Relaxed surfaces of LiRhO2 (R-3m)

Miller indices refer to the conventional cell with roughly a = 3.0 Å, c = 14.2 Å. A slab's termination, or an adsorbate's site, needn't be the most stable one. Unless it was free, the lattice is the bulk crystal's, which may come from another functional.

A (0001) slab (6 Li, 12 O and 6 Rh atoms), relaxed in r2SCAN+rVV10:
24
Lattice="3.0314 0 0 0 5.2505 0 0 0 28.3313" pbc="T T F"
Li 0 0.027 7.589
O 0 1.719 8.448
O 1.516 4.425 8.377
Rh 1.516 0.888 9.522
Rh 0 3.493 9.47
O 1.516 2.657 10.567
O 0 5.226 10.594
Li 0 1.741 11.844
Li 1.516 4.381 11.821
O 1.516 0.877 13.082
O 0 3.499 13.084
Rh 0 0 14.166
Rh 1.516 2.625 14.166
O 0 1.752 15.247
O 1.516 4.374 15.249
Li 1.516 0.869 16.511
Li 0 3.509 16.488
O 0 0.024 17.737
O 1.516 2.594 17.765
Rh 1.516 4.363 18.809
Rh 0 1.758 18.861
O 0 3.532 19.884
O 1.516 0.825 19.954
Li 0 5.223 20.742

A (0001) slab (10 Li, 20 O and 10 Rh atoms), relaxed in r2SCAN+rVV10 with the first 14 atoms held:
40
Lattice="3.0314 0 0 0 5.2505 0 0 0 37.6589" pbc="T T F"
O 0 1.75 15.248
O 1.516 4.375 15.248
Li 1.516 0.875 16.498
Li 0 3.5 16.498
O 0 0 17.747
O 1.516 2.625 17.747
Rh 0 1.75 18.829
Rh 1.516 4.375 18.829
O 1.516 0.875 19.912
O 0 3.5 19.912
Li 0 0 21.161
Li 1.516 2.625 21.161
O 0 1.75 22.411
O 1.516 4.375 22.411
Li 0 0.028 7.589
O 0 1.719 8.448
O 1.516 4.426 8.377
Rh 1.516 0.888 9.523
Rh 0 3.493 9.47
O 1.516 2.657 10.567
O 0 5.226 10.595
Li 0 1.741 11.844
Li 1.516 4.381 11.821
O 1.516 0.877 13.082
O 0 3.498 13.084
Rh 0 0 14.165
Rh 1.516 2.626 14.166
Rh 1.516 0.875 23.493
Rh 0 3.501 23.494
O 0 0.002 24.575
O 1.516 2.623 24.577
Li 0 1.759 25.815
Li 1.516 4.37 25.838
O 1.516 0.843 27.092
O 0 3.525 27.064
Rh 1.516 2.612 28.136
Rh 0 0.007 28.189
O 0 1.782 29.211
O 1.516 4.325 29.281
Li 0 3.472 30.07
